Relaxed structures from a DFT study of these cases:
- a Si dangling bond (backed by two O and one Si) with added H near the interface of SiO2 on Si(111)
- a Si dangling bond (backed by two O and one Si) near the interface of SiO2 on Si(111)

They can include metastable forms and reference structures, such as a clean host or a free molecule. Learned potentials proposed many of the starting structures, and made any amorphous part.

A periodic cell (H7O85Si182, charge +1), relaxed in r2SCAN:
274
Lattice="11.5491 0 0 0 13.3358 0 -0.2515 0.7446 30.4363" pbc="T T T"
Si 9.54 3.623 0.54
Si 7.613 0.197 0.623
Si 9.588 10.259 0.649
Si 11.437 0.281 0.668
Si 1.955 3.449 0.714
Si 0.03 6.896 0.714
Si 3.751 6.929 0.718
Si 1.853 10.271 0.694
Si 5.606 10.328 0.665
Si 3.78 0.386 0.753
Si 5.672 3.596 0.793
Si 7.614 6.848 0.825
Si 7.591 9.163 1.321
Si 7.645 2.46 1.367
Si 11.457 2.506 1.415
Si 1.848 12.517 1.405
Si 1.895 5.713 1.465
Si 9.608 5.804 1.463
Si 3.752 9.15 1.497
Si 11.492 9.134 1.464
Si 5.673 12.518 1.472
Si 9.542 12.47 1.454
Si 5.657 5.812 1.559
Si 3.818 2.497 1.726
Si 7.62 9.153 3.725
Si 7.649 2.467 3.759
Si 11.473 2.49 3.793
Si 1.873 5.769 3.829
Si 9.588 5.8 3.818
Si 3.773 9.147 3.842
Si 11.479 9.138 3.817
Si 1.849 12.493 3.782
Si 5.692 12.482 3.823
Si 9.55 12.476 3.808
Si 5.686 5.818 3.891
Si 3.792 2.482 4.017
Si 5.744 1.349 4.625
Si 1.825 1.357 4.634
Si 9.556 1.365 4.586
Si 7.642 4.694 4.577
Si 11.49 4.689 4.626
Si 1.85 8.01 4.592
Si 9.536 8.038 4.573
Si 5.713 8.057 4.605
Si 3.76 11.378 4.608
Si 7.623 11.356 4.576
Si 11.479 11.37 4.586
Si 3.78 4.716 4.707
Si 9.559 1.361 6.95
Si 7.656 4.703 6.943
Si 1.855 8.022 6.948
Si 9.551 8.035 6.948
Si 7.638 11.351 6.941
Si 11.478 11.367 6.946
Si 5.731 1.313 6.964
Si 1.833 1.351 6.992
Si 3.772 4.708 7.037
Si 11.489 4.7 6.975
Si 5.717 8.06 6.964
Si 3.769 11.369 6.97
Si 5.729 3.556 7.667
Si 9.561 3.583 7.736
Si 11.479 6.925 7.747
Si 1.839 10.244 7.738
Si 7.654 0.226 7.753
Si 11.459 0.239 7.775
Si 3.774 0.251 7.769
Si 1.845 3.578 7.772
Si 3.793 6.944 7.756
Si 7.622 6.93 7.752
Si 5.706 10.275 7.758
Si 9.56 10.255 7.751
Si 5.743 3.219 9.967
Si 11.458 0.261 10.135
Si 1.85 3.602 10.117
Si 9.564 3.609 10.083
Si -0.057 6.932 10.108
Si 3.726 6.999 10.104
Si 7.687 7.007 10.121
Si 1.819 10.256 10.093
Si 5.712 10.28 10.117
Si 9.587 10.278 10.12
Si 7.656 13.53 10.107
Si 3.773 13.565 10.139
H 5.794 4.742 10.403
Si 7.717 2.401 10.904
Si -0.083 2.493 10.895
Si 3.751 2.466 10.912
Si 1.861 5.815 10.928
Si 9.572 5.827 10.897
Si 3.758 9.208 10.892
Si 7.657 9.22 10.93
Si 1.826 12.459 10.892
Si 5.714 12.482 10.943
Si -0.079 9.134 10.951
Si 9.556 12.471 10.973
Si 5.694 6.182 11.053
Si -0.075 2.495 13.238
Si 9.597 5.843 13.242
Si 3.763 9.17 13.233
Si 1.836 12.451 13.239
Si 3.83 2.544 13.258
Si 7.667 2.459 13.252
Si 1.879 5.828 13.288
Si -0.09 9.141 13.33
Si 7.657 9.186 13.294
Si 5.716 12.484 13.311
Si 9.513 12.491 13.349
Si 5.697 5.819 13.36
Si 1.889 1.377 13.857
Si 7.687 4.697 13.944
Si 5.723 1.398 14.038
Si -0.048 4.707 14.041
Si 5.704 8.087 13.987
Si 3.771 11.371 14.046
Si 9.583 1.391 14.134
Si 1.872 8.045 14.071
Si 9.522 8.022 14.145
Si -0.111 11.378 14.086
Si 3.759 4.732 14.207
Si 7.6 11.366 14.218
Si 1.933 1.354 16.141
Si 7.702 4.663 16.259
Si 5.701 8.062 16.301
Si 5.72 1.417 16.38
Si -0.014 4.725 16.389
Si 1.887 8.046 16.425
Si 3.743 11.355 16.394
Si 11.38 11.368 16.444
Si 9.611 1.415 16.528
Si 9.486 7.951 16.539
Si 7.558 11.342 16.645
Si 3.777 4.74 16.656
Si 3.802 13.595 17.049
Si 1.772 10.284 17.119
Si 0.073 13.627 17.084
Si 1.815 3.459 17.17
Si 5.809 3.646 17.169
Si 7.459 6.797 17.171
Si -0.032 6.938 17.189
Si 7.613 13.657 17.196
Si 9.625 3.686 17.256
Si 3.856 7.062 17.33
Si 5.559 10.174 17.31
Si 9.501 10.163 17.329
H 3.755 13.637 18.529
O 0.55 0.461 18.66
O 1.521 3.004 18.743
O 6.926 6.47 18.72
O 1.657 10.319 18.749
O 7.42 0.56 18.816
O 6.165 3.875 18.771
O 9.738 3.921 18.891
O 4.137 7.452 18.93
O 5.234 9.866 18.917
O 9.577 9.924 18.97
Si 0.166 6.838 19.524
Si 1.197 1.642 19.568
Si 6.572 5.175 19.665
H 1.204 5.851 19.898
Si 4.533 8.736 19.883
O 10.244 6.298 20.044
O 7.993 11.671 20.029
O 0.595 8.303 20.128
Si 9.531 4.838 20.228
Si 1.611 9.577 20.178
Si 8.034 13.277 20.165
O 2.542 1.102 20.275
Si 8.909 10.385 20.374
O 9.541 13.8 20.356
O 7.937 4.907 20.484
O 3.135 9.195 20.551
O 0.122 1.926 20.731
O 5.309 5.381 20.663
O 7.986 9.252 21.053
O 5.534 8.493 21.15
O 1.11 10.667 21.245
O 10.043 10.76 21.438
O 7.199 13.738 21.43
Si 10.634 0.914 21.453
O 4.78 1.393 21.535
O 10.173 4.187 21.537
Si 3.183 1.47 21.706
Si -0.126 11.315 22.04
O -0.145 12.928 21.96
O 2.734 2.968 22.142
Si 6.712 9.181 22.055
Si 5.186 5.529 22.274
Si 6.036 0.879 22.401
O 1.366 6.802 22.588
O 6.306 10.66 22.578
O 10.005 1.806 22.657
O 6.632 6.128 22.661
O 3.927 6.455 22.736
Si 10.448 3.363 22.887
O 2.663 13.778 22.852
H 0.579 7.196 22.972
O 5.123 4.122 23.068
O 6.63 2.031 23.346
O 0.441 3.416 23.268
O 5.563 13.008 23.337
Si 2.009 3.39 23.538
O 7.094 8.436 23.462
Si 2.549 6.346 23.605
O -0.017 10.855 23.569
Si 6.037 11.578 23.88
Si 7.016 6.914 24.005
Si 6.007 3.285 24.126
O 9.71 4.05 24.131
O 2.465 4.814 24.084
Si 2.283 0.707 24.415
O 8.417 6.355 24.624
O 2.376 2.296 24.67
O 0.756 13.614 24.671
O 7.229 4.08 24.787
O 4.823 11.036 24.791
O 7.342 11.745 24.839
O 2.297 10.871 24.93
H 9.867 13.069 24.852
O 5.783 6.622 25.04
O 2.38 7.169 24.998
Si 0.714 10.588 24.974
Si 8.644 4.791 25.059
O 5.047 2.834 25.344
O 0.567 9.027 25.305
O 3.31 13.236 25.365
Si 3.546 11.648 25.573
Si 11.109 13.068 25.62
Si 1.473 7.944 26.087
O 0.028 11.566 26.064
Si 7.548 11.978 26.43
O 9.082 4.679 26.612
Si 5.727 6.263 26.625
O 7.531 13.547 26.812
Si 5.092 3.242 26.908
O 8.948 11.296 26.88
O 10.922 13.993 26.921
O 5.799 4.699 27.017
O 0.354 7.122 26.951
O 7.036 7.028 27.144
O 2.476 8.602 27.18
O 6.372 11.259 27.247
O 3.76 11.416 27.164
O 4.356 6.787 27.268
O 3.628 3.309 27.562
O 5.912 2.119 27.719
O 8.479 2.427 27.795
O 10.931 3.172 27.795
O 10.638 9.369 27.786
Si 7.308 1.35 27.936
O 1.554 1.766 27.9
Si 9.414 3.727 27.878
Si -0.047 1.671 28.019
Si 3.764 8.081 28.01
O 4.912 9.212 28.024
Si 5.027 10.821 27.982
O 9.472 7.048 28.081
Si 10.913 7.78 28.06
Si 9.317 10.271 28.072
O 8.074 9.238 28.246
Si 7.972 7.625 28.278
Si 2.684 2.627 28.666
O 9.215 4.449 29.321
O 7.329 0.719 29.424
O 9.479 11.111 29.442
O 11.071 1.084 29.465
O 0.02 7.603 29.521
O 3.371 7.685 29.516
O 5.072 11.351 29.5
O 3.512 1.572 29.592
O 1.985 3.807 29.558
H 1.617 10.966 29.639
H 5.255 4.363 29.748
O 7.277 7.21 29.663

A periodic cell (H7O85Si182, charge +1), relaxed in r2SCAN:
274
Lattice="11.5491 0 0 0 13.3358 0 -0.2515 0.7446 30.4363" pbc="T T T"
Si 9.535 3.632 0.549
Si 7.604 0.202 0.633
Si 11.431 0.288 0.676
Si 1.95 3.457 0.721
Si 0.022 6.906 0.72
Si 3.731 6.945 0.71
Si 1.844 10.284 0.698
Si 5.599 10.343 0.675
Si 9.582 10.269 0.654
Si 3.774 0.394 0.763
Si 5.665 3.602 0.796
Si 7.61 6.861 0.831
Si 7.584 9.176 1.327
Si 7.639 2.466 1.373
Si 11.453 2.513 1.421
Si 1.842 12.527 1.416
Si 1.885 5.721 1.472
Si 5.639 5.829 1.533
Si 9.602 5.813 1.475
Si 11.485 9.144 1.469
Si 3.742 9.163 1.499
Si 5.666 12.53 1.493
Si 9.536 12.479 1.464
Si 3.813 2.505 1.735
Si 7.611 9.171 3.731
Si 7.634 2.466 3.766
Si 11.477 2.496 3.799
Si 1.86 5.784 3.835
Si 9.586 5.823 3.831
Si 3.761 9.166 3.845
Si 11.475 9.152 3.821
Si 1.844 12.505 3.793
Si 5.686 12.502 3.846
Si 9.543 12.484 3.818
Si 5.641 5.852 3.861
Si 3.787 2.494 4.025
Si 7.607 4.719 4.504
Si 1.825 1.366 4.65
Si 9.558 1.38 4.589
Si 11.481 4.692 4.633
Si 1.843 8.024 4.603
Si 5.701 8.08 4.611
Si 9.528 8.06 4.58
Si 3.754 11.393 4.624
Si 7.615 11.372 4.594
Si 11.476 11.381 4.599
Si 5.734 1.369 4.661
Si 3.764 4.724 4.712
Si 7.329 4.898 6.82
Si 9.577 1.293 6.951
Si 1.848 1.357 7.008
Si 5.739 1.352 7.002
Si 0.026 4.725 6.981
Si 3.781 4.732 7.041
Si 1.852 8.031 6.959
Si 9.55 8.049 6.951
Si 5.678 8.1 6.971
Si 3.766 11.389 6.985
Si 7.635 11.362 6.959
Si 11.486 11.354 6.959
H 8.687 4.258 7.311
Si -0.056 0.216 7.802
Si 7.644 0.234 7.79
Si 3.787 0.265 7.795
Si 1.891 3.576 7.808
Si 5.68 3.569 7.793
Si 11.475 6.943 7.775
Si 3.777 6.955 7.787
Si 7.597 7.018 7.786
Si 1.848 10.246 7.76
Si 5.696 10.303 7.78
Si 9.559 10.264 7.773
Si 9.884 3.405 7.896
Si 5.75 3.606 10.136
Si -0.042 6.941 10.133
Si 3.791 6.94 10.134
Si 1.845 10.243 10.115
Si 5.714 10.271 10.139
Si 9.569 10.264 10.142
Si 7.647 13.568 10.14
Si 3.794 0.264 10.163
Si 1.877 3.596 10.156
Si 9.586 3.591 10.196
Si 7.627 6.934 10.154
Si -0.08 13.571 10.162
Si -0.042 2.462 10.936
Si 3.821 2.509 10.914
Si 7.655 2.451 10.91
Si 1.878 5.819 10.934
Si 5.697 5.815 10.935
Si 9.581 5.844 10.899
Si 3.778 9.161 10.899
Si 7.644 9.168 10.934
Si 1.857 12.456 10.905
Si -0.074 9.146 10.963
Si 5.719 12.481 10.955
Si 9.542 12.471 10.985
Si 9.595 5.832 13.25
Si 3.777 9.155 13.24
Si -0.056 2.478 13.276
Si 3.836 2.542 13.261
Si 7.679 2.461 13.26
Si 1.893 5.817 13.297
Si 5.701 5.798 13.296
Si -0.084 9.132 13.342
Si 7.652 9.168 13.299
Si 1.847 12.44 13.251
Si 5.722 12.484 13.323
Si 9.518 12.483 13.36
Si 1.912 1.363 13.876
Si 5.732 1.399 14.044
Si -0.04 4.704 14.045
Si 7.677 4.696 13.954
Si 5.708 8.046 13.973
Si 9.587 1.382 14.144
Si 1.88 8.037 14.076
Si 9.525 8.013 14.149
Si -0.104 11.37 14.092
Si 3.782 11.357 14.051
Si 3.782 4.727 14.21
Si 7.603 11.353 14.218
Si 1.946 1.343 16.159
Si 7.709 4.659 16.267
Si 5.704 8.044 16.29
Si 5.727 1.412 16.386
Si -0.008 4.718 16.394
Si 1.893 8.039 16.431
Si 3.752 11.345 16.398
Si 9.616 1.408 16.538
Si 9.489 7.943 16.543
Si 11.386 11.362 16.45
Si 7.561 11.332 16.645
Si 3.785 4.734 16.658
Si 1.778 10.277 17.123
Si 0.078 13.621 17.091
Si 3.815 13.583 17.063
Si 1.823 3.454 17.174
Si 5.816 3.64 17.176
Si 7.46 6.791 17.176
Si -0.028 6.931 17.193
Si 7.617 13.648 17.2
Si 9.63 3.681 17.263
Si 3.862 7.052 17.333
Si 5.566 10.156 17.305
Si 9.505 10.157 17.331
H 3.776 13.617 18.543
O 0.549 0.457 18.671
O 1.522 3.003 18.749
O 6.927 6.469 18.727
O 7.42 0.551 18.82
O 6.17 3.87 18.779
O 1.66 10.319 18.753
O 9.744 3.916 18.899
O 4.141 7.442 18.934
O 5.246 9.851 18.914
O 9.575 9.92 18.973
Si 0.171 6.834 19.526
Si 1.197 1.642 19.573
Si 6.576 5.172 19.669
H 1.21 5.848 19.902
Si 4.54 8.727 19.883
O 7.993 11.668 20.042
O 10.251 6.295 20.052
O 0.601 8.299 20.132
Si 9.535 4.836 20.234
Si 1.618 9.572 20.18
Si 8.033 13.274 20.171
O 2.542 1.102 20.282
Si 8.912 10.381 20.378
O 9.54 13.799 20.363
O 7.941 4.907 20.491
O 3.143 9.192 20.551
O 0.123 1.929 20.736
O 5.312 5.376 20.67
O 7.991 9.249 21.063
O 5.538 8.487 21.154
O 1.118 10.661 21.252
O 10.05 10.756 21.438
O 7.197 13.74 21.435
Si 10.636 0.913 21.456
O 4.778 1.397 21.544
O 10.171 4.186 21.547
Si 3.18 1.472 21.712
Si -0.12 11.314 22.038
O -0.139 12.926 21.958
O 2.729 2.969 22.149
Si 6.714 9.176 22.059
Si 5.187 5.524 22.279
Si 6.033 0.877 22.406
O 1.371 6.802 22.588
O 6.304 10.653 22.588
O 10.008 1.801 22.664
O 6.633 6.119 22.672
O 3.93 6.452 22.741
Si 10.446 3.359 22.894
O 2.662 13.78 22.86
H 0.578 7.189 22.965
O 5.119 4.117 23.074
O 0.437 3.419 23.282
O 5.557 13.003 23.338
O 6.626 2.024 23.36
Si 2.006 3.392 23.545
O 7.095 8.431 23.467
Si 2.55 6.346 23.606
O -0.016 10.863 23.571
Si 6.033 11.575 23.885
Si 7.014 6.911 24.012
Si 6.002 3.28 24.134
O 9.703 4.041 24.141
O 2.463 4.816 24.091
Si 2.28 0.71 24.421
O 8.413 6.35 24.636
O 2.374 2.299 24.678
O 0.754 13.618 24.679
O 7.222 4.076 24.8
O 4.82 11.037 24.802
O 7.335 11.749 24.848
O 2.294 10.872 24.941
H 9.862 13.077 24.858
O 5.78 6.626 25.049
O 2.379 7.173 24.999
Si 0.709 10.592 24.976
Si 8.638 4.785 25.066
O 0.559 9.03 25.305
O 5.04 2.835 25.354
O 3.307 13.239 25.372
Si 3.543 11.65 25.581
Si 11.105 13.072 25.624
Si 1.473 7.952 26.084
O 0.021 11.569 26.067
Si 7.542 11.983 26.438
O 9.074 4.674 26.622
Si 5.721 6.27 26.633
O 7.523 13.552 26.823
O 10.92 0.658 26.93
Si 5.087 3.248 26.915
O 8.944 11.303 26.887
O 5.789 4.707 27.027
O 0.362 7.132 26.96
O 7.03 7.034 27.155
O 2.479 8.621 27.169
O 3.757 11.424 27.174
O 4.354 6.801 27.279
O 6.37 11.262 27.26
O 3.623 3.313 27.572
O 5.909 2.129 27.73
O 8.477 2.426 27.822
O 10.927 3.174 27.808
O 10.639 9.378 27.794
Si 7.3 1.354 27.948
O 1.549 1.767 27.914
Si 9.41 3.728 27.889
Si -0.052 1.672 28.027
Si 3.755 8.096 28.011
Si 5.022 10.833 27.995
O 9.473 7.054 28.072
Si 10.913 7.788 28.061
O 4.905 9.224 28.052
Si 9.316 10.279 28.078
Si 7.975 7.63 28.28
O 8.075 9.243 28.254
Si 2.679 2.631 28.675
O 9.213 4.458 29.331
O 9.476 11.12 29.449
O 7.314 14.054 29.436
O 11.065 1.086 29.474
O 0.009 7.607 29.529
O 3.334 7.7 29.512
O 5.069 11.373 29.511
O 3.509 1.578 29.603
O 1.982 3.812 29.567
H 1.606 10.984 29.642
O 7.294 7.212 29.671
H 5.251 4.356 29.752

A periodic cell (H7O85Si182, charge +1), relaxed in r2SCAN:
274
Lattice="11.5491 0 0 0 13.3358 0 -0.2515 0.7446 30.4363" pbc="T T T"
Si 9.545 3.629 0.54
Si 7.618 0.199 0.623
Si 11.44 0.286 0.673
Si 1.956 3.453 0.716
Si 0.038 6.909 0.706
Si 3.752 6.938 0.718
Si 1.855 10.278 0.7
Si 5.608 10.333 0.671
Si 9.591 10.264 0.653
Si 3.781 0.39 0.757
Si 5.674 3.602 0.793
Si 7.618 6.858 0.825
Si 7.593 9.171 1.328
Si 7.647 2.462 1.361
Si 11.459 2.51 1.418
Si 9.619 5.816 1.446
Si 1.85 12.522 1.413
Si 1.896 5.719 1.462
Si 11.495 9.141 1.471
Si 3.753 9.156 1.503
Si 5.676 12.524 1.476
Si 9.545 12.474 1.46
Si 5.658 5.82 1.553
Si 3.82 2.502 1.726
Si 7.622 9.163 3.733
Si 7.654 2.469 3.751
Si 11.473 2.496 3.796
Si 1.866 5.781 3.824
Si 9.61 5.82 3.796
Si 11.482 9.146 3.824
Si 3.775 9.154 3.848
Si 1.849 12.498 3.789
Si 5.693 12.486 3.827
Si 9.552 12.479 3.814
Si 5.687 5.831 3.883
Si 3.788 2.486 4.016
Si 7.663 4.711 4.521
Si 1.823 1.362 4.64
Si 5.744 1.358 4.624
Si 9.558 1.369 4.59
Si 11.49 4.694 4.633
Si 1.853 8.018 4.601
Si 9.538 8.047 4.58
Si 5.715 8.065 4.612
Si 3.76 11.385 4.617
Si 7.624 11.366 4.59
Si 11.48 11.375 4.597
Si 3.775 4.724 4.687
Si 7.7 4.742 6.871
Si 5.731 1.298 6.971
Si 1.828 1.354 6.999
Si 9.561 1.367 6.954
Si 3.728 4.747 7.02
Si 11.481 4.708 6.986
Si 1.855 8.029 6.959
Si 9.55 8.042 6.957
Si 5.718 8.063 6.97
Si 3.771 11.373 6.981
Si 7.634 11.362 6.958
Si 11.476 11.369 6.957
Si 5.724 3.595 7.396
Si 9.552 3.583 7.75
Si 7.662 0.241 7.777
Si 11.456 0.24 7.787
Si 3.766 0.257 7.783
Si 1.833 3.576 7.789
Si 7.623 6.935 7.764
Si 11.478 6.934 7.76
Si 3.793 6.963 7.782
Si 1.84 10.25 7.752
Si 5.706 10.277 7.772
Si 9.556 10.261 7.766
H 6.06 3.7 8.941
Si 1.836 3.607 10.136
Si 9.555 3.612 10.106
Si -0.056 6.94 10.121
Si 3.776 6.938 10.132
Si 7.643 6.931 10.139
Si 1.836 10.242 10.108
Si 5.712 10.265 10.132
Si 9.562 10.265 10.136
Si 7.634 13.567 10.133
Si 11.455 13.58 10.146
Si 3.787 13.576 10.151
Si 5.734 3.595 10.492
Si 3.742 2.476 10.919
Si 11.456 2.477 10.901
Si 1.862 5.822 10.933
Si 9.575 5.83 10.904
Si 3.772 9.162 10.896
Si 7.639 9.164 10.93
Si 1.838 12.455 10.896
Si 7.709 2.428 10.972
Si 5.698 5.877 10.985
Si -0.082 9.144 10.958
Si 5.715 12.473 10.955
Si 9.535 12.473 10.979
Si -0.073 2.489 13.249
Si 3.771 9.156 13.239
Si 1.84 12.442 13.244
Si 3.825 2.54 13.277
Si 7.694 2.452 13.312
Si 1.886 5.819 13.296
Si 5.701 5.817 13.34
Si 9.596 5.835 13.251
Si -0.088 9.132 13.338
Si 7.653 9.17 13.297
Si 5.718 12.481 13.322
Si 9.514 12.484 13.358
Si 1.889 1.365 13.869
Si -0.045 4.704 14.048
Si 7.682 4.701 13.969
Si 5.707 8.068 13.994
Si 3.775 11.36 14.048
Si 5.727 1.394 14.05
Si 1.876 8.038 14.076
Si -0.109 11.369 14.089
Si 9.604 1.374 14.169
Si 3.773 4.732 14.217
Si 9.522 8.014 14.151
Si 7.601 11.354 14.22
Si 1.935 1.347 16.152
Si 7.709 4.662 16.28
Si 5.704 8.053 16.306
Si 5.719 1.412 16.392
Si -0.009 4.719 16.396
Si 1.891 8.039 16.431
Si 3.747 11.346 16.396
Si 11.384 11.362 16.448
Si 9.488 7.945 16.546
Si 9.62 1.406 16.557
Si 7.559 11.334 16.648
Si 3.781 4.736 16.665
Si 1.775 10.277 17.122
Si 0.079 13.617 17.101
Si 3.803 13.585 17.058
Si 1.82 3.454 17.176
Si 5.813 3.642 17.18
Si 7.461 6.794 17.187
Si -0.029 6.933 17.195
Si 7.613 13.649 17.204
Si 9.631 3.682 17.27
Si 3.859 7.056 17.338
Si 5.562 10.164 17.315
Si 9.504 10.159 17.333
H 3.753 13.62 18.537
O 1.524 2.999 18.749
O 6.929 6.47 18.737
O 0.565 13.783 18.676
O 7.413 0.552 18.824
O 6.169 3.87 18.782
O 1.662 10.317 18.752
O 9.749 3.919 18.905
O 4.137 7.448 18.939
O 5.235 9.862 18.923
O 9.578 9.923 18.975
Si 0.166 6.838 19.53
Si 1.204 1.638 19.577
Si 6.577 5.17 19.676
H 1.202 5.85 19.908
Si 4.534 8.732 19.889
O 7.994 11.669 20.041
O 10.243 6.302 20.051
O 0.596 8.303 20.133
Si 9.536 4.839 20.238
Si 1.614 9.576 20.181
Si 8.034 13.274 20.171
O 2.551 1.105 20.286
Si 8.911 10.382 20.379
O 9.543 13.8 20.355
O 7.942 4.901 20.496
O 3.137 9.194 20.559
O 0.126 1.925 20.735
O 5.311 5.374 20.674
O 7.989 9.249 21.059
O 5.535 8.491 21.157
O 1.113 10.668 21.248
O 10.045 10.756 21.444
O 7.207 13.74 21.44
Si 10.635 0.914 21.453
O 4.788 1.4 21.545
O 10.184 4.194 21.547
Si 3.19 1.475 21.715
Si -0.124 11.316 22.041
O -0.146 12.928 21.963
Si 6.714 9.18 22.059
O 2.738 2.973 22.15
Si 5.188 5.526 22.283
Si 6.042 0.881 22.409
O 1.369 6.807 22.593
O 6.307 10.659 22.583
O 10.001 1.806 22.655
O 6.635 6.125 22.668
O 3.929 6.452 22.742
Si 10.451 3.36 22.892
O 2.671 13.782 22.861
H 0.582 7.203 22.974
O 5.125 4.122 23.082
O 0.443 3.401 23.28
O 5.565 13.009 23.341
O 6.637 2.031 23.357
Si 2.011 3.391 23.546
O 7.096 8.436 23.467
Si 2.55 6.348 23.608
O -0.013 10.86 23.572
Si 6.039 11.578 23.883
Si 7.019 6.914 24.01
Si 6.012 3.284 24.137
O 9.713 4.047 24.137
O 2.458 4.818 24.09
Si 2.289 0.712 24.423
O 8.422 6.356 24.627
O 2.386 2.301 24.68
O 0.762 13.62 24.679
O 7.233 4.082 24.798
O 4.827 11.038 24.799
O 7.345 11.747 24.842
O 2.301 10.876 24.934
H 9.872 13.075 24.852
O 5.787 6.623 25.046
O 2.387 7.173 25.001
Si 0.718 10.593 24.975
Si 8.649 4.793 25.062
O 0.573 9.031 25.305
O 5.054 2.831 25.356
O 3.316 13.24 25.373
Si 3.55 11.651 25.579
Si 11.113 13.072 25.622
Si 1.478 7.948 26.087
O 0.031 11.57 26.066
Si 7.549 11.986 26.433
O 9.089 4.685 26.616
Si 5.732 6.265 26.631
O 7.529 13.557 26.809
Si 5.096 3.245 26.917
O 0.357 7.128 26.95
O 8.951 11.309 26.885
O 10.923 13.993 26.927
O 5.802 4.703 27.026
O 7.045 7.028 27.146
O 2.481 8.607 27.18
O 3.762 11.42 27.171
O 4.364 6.793 27.276
O 6.375 11.269 27.254
O 3.631 3.313 27.569
O 5.915 2.125 27.736
O 8.482 2.431 27.797
O 10.935 3.173 27.799
O 10.64 9.378 27.779
Si 7.311 1.354 27.939
O 1.557 1.766 27.903
Si 9.419 3.73 27.879
Si -0.044 1.671 28.022
Si 3.769 8.088 28.011
O 4.918 9.218 28.027
Si 5.03 10.827 27.987
O 9.478 7.056 28.093
Si 10.918 7.79 28.057
Si 9.32 10.279 28.072
O 8.077 9.245 28.242
Si 7.977 7.632 28.279
Si 2.685 2.628 28.669
O 9.22 4.453 29.322
O 9.484 11.112 29.447
O 7.339 14.05 29.425
O 11.075 1.087 29.47
O 0.036 7.624 29.516
O 3.37 7.696 29.517
O 5.074 11.355 29.507
O 3.512 1.573 29.596
O 1.985 3.808 29.561
H 1.618 10.974 29.644
H 5.253 4.368 29.75
O 7.276 7.223 29.663
